Relaxed point defects in MnBe2As2 (P-3m1)

Each is one defect in a periodic cell, named by the atoms that it adds and removes. Nearby atoms may have rearranged, and its site needn't be the most stable one. Unless it was free, the lattice is the bulk crystal's, which may come from another functional.

One interstitial H atom (As16Be16HMn8, net moment 1 μB), relaxed in r2SCAN with the lattice free:
41
Lattice="-3.7943 -6.5187 -0.2048 3.7513 -6.4928 -0.0528 0.2339 0.2363 12.9415" pbc="T T T"
Mn -1.796 -9.788 -0.204
Mn -3.738 -6.471 -0.196
As 0.075 -8.67 1.459
As -1.836 -5.41 1.486
As 1.915 -5.434 1.639
As 0.085 -2.181 1.579
Be 0.003 -10.854 2.136
Be -1.834 -7.603 2.098
Be 1.957 -7.628 2.304
Be 0.016 -4.342 2.353
Be -0.099 -8.754 3.764
Be -2.001 -5.539 3.789
Be -0.133 -2.298 3.906
Be 1.725 -5.528 3.983
As -0.164 -10.942 4.443
As -2.03 -7.764 4.416
As 1.744 -7.727 4.589
As -0.182 -4.476 4.662
Mn 1.553 -9.891 6.169
Mn 3.365 -6.607 6.202
Mn 1.599 -3.429 6.236
H -2.64 -5.923 6.464
Mn -1.298 -6.872 6.646
As 0.412 -8.232 8.016
As 2.427 -5.031 8.128
As -1.36 -4.942 8.232
As 0.513 -1.779 8.182
Be 0.397 -10.438 8.746
Be 2.289 -7.212 8.768
Be 0.548 -3.985 8.863
Be -1.488 -7.224 9.009
Be 0.352 -8.35 10.335
Be 2.293 -5.1 10.433
Be -1.503 -5.113 10.524
Be 0.406 -1.841 10.506
As 0.342 -10.52 11.09
As 2.244 -7.28 11.123
As -1.524 -7.3 11.212
As 0.41 -4.025 11.202
Mn 0.378 -6.215 12.815
Mn -1.525 -2.963 12.815
